Relaxed surfaces of La4Bi2O9 (P1)

Miller indices refer to the conventional cell with roughly a = 5.8 Å, b = 5.9 Å, c = 9.2 Å, alpha = 107.9°, beta = 93.5°, gamma = 91.3°. A slab's termination, or an adsorbate's site, needn't be the most stable one. Unless it was free, the lattice is the bulk crystal's, which may come from another functional.

A (101) slab (6 Bi, 12 La and 27 O atoms), relaxed in r2SCAN with the first 15 atoms held:
45
Lattice="5.842 0 0 -2.7585 10.9939 0 0 0 28.935" pbc="T T F"
O 1.479 8.197 12.467
La -0.339 6.528 12.764
La -0.512 2.146 13.573
O 0.921 0.156 13.677
O 3.875 0.291 13.801
O 0.289 4.597 13.859
O -1.501 7.747 14.336
La 2.564 9.377 14.269
Bi 2.005 4.198 15.233
La 2.393 0.494 15.518
O 0.94 2.419 15.51
O 3.76 2.578 15.701
O 0.986 9.492 16.118
O -1.846 9.719 16.411
Bi -0.626 7.962 16.468
La 0.048 10.096 8.225
O 4.638 0.08 8.303
O 1.03 3.753 9.09
O 4.151 3.752 9.099
La -0.334 5.526 9.099
O 0.564 8.02 9.12
La -0.291 1.833 9.575
O 1.704 0.301 9.65
Bi 2.227 7.701 10.561
La 2.602 3.914 10.728
O 1.18 5.921 10.883
O 4.05 6.035 10.986
O 3.986 1.985 11.473
O 1.14 2.171 11.736
Bi 2.416 0.461 11.843
O 1.114 4.771 17.057
La -0.68 2.952 17.394
La 2.408 9.866 18.144
O 3.478 0.623 18.184
O 0.51 1.209 18.253
O 3.791 7.584 18.274
La 2.11 5.95 18.874
O 0.984 8.073 18.853
O 3.805 4.027 19.104
Bi 2.037 0.987 19.598
O -1.524 10.082 19.984
La -0.812 7.889 20.19
O 0.302 5.569 20.324
Bi 4.525 4.497 20.987
O 3.436 6.247 20.964

A (1-11) slab (6 Bi, 12 La and 27 O atoms), relaxed in r2SCAN with the first 15 atoms held:
45
Lattice="8.0688 0 0 1.4051 9.169 0 0 0 26.8403" pbc="T T F"
La 1.97 1.214 11.937
O 1.549 8.95 11.854
Bi 6.025 0.661 12.456
O 3.871 0.09 12.607
O 7.528 5.382 12.813
O 3.541 5.51 12.864
La 1.395 6.751 13.03
La 5.614 6.807 13.384
O 1.543 2.714 13.632
O 7.619 8.155 13.694
O 6.353 1.747 14.218
La 7.635 3.767 14.53
Bi 3.285 3.975 14.488
O 5.537 4.965 14.87
O 1.646 5.257 14.986
O 4.354 0.921 8.069
La 6.06 2.287 8.109
Bi 2.115 1.801 8.422
O 7.996 1.193 8.476
O 3.486 6.652 8.848
O 7.575 6.939 9.002
La 5.407 7.858 9.048
O 5.531 3.797 9.507
La 1.612 7.982 9.458
O 2.225 0.164 9.684
O 2.298 2.942 10.134
La 3.614 4.958 10.505
Bi 7.415 5.256 10.491
O 1.472 6.091 10.833
O 5.631 6.392 10.907
O 4.996 7.846 15.432
La 5.577 0.048 16.139
Bi 3.376 8.756 16.358
O 3.513 4.276 16.724
O 7.582 4.148 16.909
O 7.552 7.181 16.975
La 5.514 5.788 17.056
O 3.351 0.828 17.213
La 1.46 5.632 17.393
O 3.357 7.168 17.64
O 6.105 1.617 17.672
La 3.636 2.84 18.445
Bi 7.268 3.036 18.676
O 1.707 3.902 18.853
O 5.53 4.219 18.918

A (1-12) slab (8 Bi, 16 La and 36 O atoms), relaxed in r2SCAN with the first 24 atoms held:
60
Lattice="8.0688 0 0 -2.6089 11.1161 0 0 0 28.7542" pbc="T T F"
La 7.635 0.048 12.171
Bi 3.285 0.258 12.208
La 5.614 3.298 12.207
La 3.375 7.155 12.156
O 5.276 5.865 12.372
Bi -0.638 6.452 12.439
O 5.537 1.042 12.923
O -0.45 4.441 12.985
O 1.646 1.272 13.137
O 2.948 7.937 14.28
O -0.31 6.824 14.475
O 0.864 10.721 14.484
O 4.946 10.822 14.579
O 5.563 3.277 14.886
La 5.409 0.802 15.184
La 1.559 0.725 15.534
La -0.68 4.582 15.483
La 0.971 8.592 15.499
Bi 4.69 8.802 15.535
O 1.221 3.292 15.699
Bi 3.376 3.879 15.766
O 3.564 1.869 16.312
O -1.127 9.586 16.25
O 3.051 9.816 16.465
O 3.492 4.804 7.929
O -0.488 4.996 8.347
O 3.008 0.502 8.372
O 5.708 8.306 8.438
La 5.391 5.899 8.514
La 3.507 2.572 8.924
O 1.415 8.268 8.95
Bi -0.572 2.938 8.975
La 1.666 5.867 8.985
La -0.437 9.644 8.98
Bi 3.617 8.979 9.095
O 1.438 3.464 9.605
O 5.595 3.665 9.696
O 3.7 6.967 9.739
O -0.51 2.225 11.085
O -1.039 10.305 11.106
O 3.799 9.385 11.154
O 3.509 2.381 11.326
O 1.604 5.774 11.471
La 1.422 3.38 11.991
O -0.85 5.535 17.578
O 3.726 4.382 17.712
O 4.918 8.095 17.746
O 6.203 1.396 17.845
O 0.904 8.155 17.932
O 1.454 0.737 18.179
La -1.323 9.301 18.528
La 4.174 2.294 18.713
La 3.096 9.032 18.807
Bi 0.537 6.31 18.982
Bi -0.283 1.333 19.211
La 5.023 5.869 19.162
O 4.851 10.441 19.648
O 3.159 7.066 19.714
O -1.082 7.274 19.857
O 5.085 3.681 19.963

A (110) slab (6 Bi, 12 La and 27 O atoms), relaxed in r2SCAN with the first 15 atoms held:
45
Lattice="8.4113 0 0 -1.6254 9.1829 0 0 0 26.392" pbc="T T F"
O 2.408 7.648 11.684
La 2.142 0.099 11.944
Bi 4.068 8.908 11.857
O 0.939 2.057 12.092
O 4.313 1.103 12.62
O 4.593 4.471 12.778
O 0.359 4.73 13.006
La 2.657 5.648 13.008
La 6.54 5.742 13.23
O -0.434 7.883 13.513
O 4.408 7.307 13.659
Bi 0.482 2.946 14.18
La 4.59 2.675 14.429
O 6.694 3.727 14.623
O 2.476 3.846 14.708
O 6.757 8.634 7.502
Bi 1.734 0.418 8.006
La 6.753 1.074 8.379
O 0.359 5.551 8.793
O 0.599 1.857 8.88
O 4.596 5.624 8.946
La 6.82 6.563 8.908
La 2.41 6.659 9.409
O 3.987 8.728 9.493
O 6.488 2.729 9.706
O 0.258 8.367 9.662
Bi 4.804 4.063 10.481
La 0.276 3.727 10.569
O 2.407 4.894 10.776
O 6.615 5.267 10.847
O 6.603 6.484 15.534
Bi -0.083 7.648 15.916
La 4.705 8.038 15.878
O 4.999 0.881 16.029
O 0.366 3.186 16.551
O 4.597 3.546 16.781
O 3.562 6.498 16.795
La 6.866 4.489 16.912
O -1.509 8.909 16.911
La 2.358 4.603 17.077
O 0.325 5.978 17.223
Bi 4.669 1.811 17.966
La 0.398 1.623 18.166
O 2.473 2.535 18.402
O 6.714 2.562 18.458
